Relaxed crystal structures

LiSn (Pmma), relaxed in r2SCAN:
{"group": "Pmma", "cell": {"a": 4.728, "b": 3.498, "c": 4.977}, "sites": [["Sn", "2f", 0.25, 0.5, 0.8053], ["Li", "2e", 0.25, 0, 0.3129]]}

Li2Sn3 (P4/mmm), relaxed in r2SCAN:
{"group": "P4/mmm", "cell": {"a": 3.164, "c": 11.007}, "sites": [["Sn", "1a", 0, 0, 0], ["Sn", "2g", 0, 0, 0.368], ["Li", "2h", 0.5, 0.5, 0.1865]]}

Li3Sn4 (Im-3m), relaxed in r2SCAN:
{"group": "Im-3m", "cell": {"a": 6.694}, "sites": [["Sn", "8c", 0.25, 0.25, 0.25], ["Li", "6b", 0, 0.5, 0.5]]}

LiSn (Pm-3m), relaxed in PBEsol:
{"group": "Pm-3m", "cell": {"a": 3.397}, "sites": [["Sn", "1a", 0, 0, 0], ["Li", "1b", 0.5, 0.5, 0.5]]}

Li3Sn2 (I4/mmm), relaxed in PBEsol:
{"group": "I4/mmm", "cell": {"a": 3.263, "c": 17.854}, "sites": [["Li", "2a", 0, 0, 0], ["Li", "4e", 0, 0, 0.2078], ["Sn", "4e", 0, 0, 0.3873]]}

LiSn2 (P4/mmm), relaxed in PBEsol:
{"group": "P4/mmm", "cell": {"a": 3.133, "c": 6.856}, "sites": [["Li", "1c", 0.5, 0.5, 0], ["Sn", "2g", 0, 0, 0.2876]]}

Li11Sn4 (Pm-3m), relaxed in PBEsol:
{"group": "Pm-3m", "cell": {"a": 6.503}, "sites": [["Sn", "1a", 0, 0, 0], ["Sn", "3c", 0, 0.5, 0.5], ["Li", "3d", 0.5, 0, 0], ["Li", "8g", 0.2582, 0.2582, 0.2582]]}
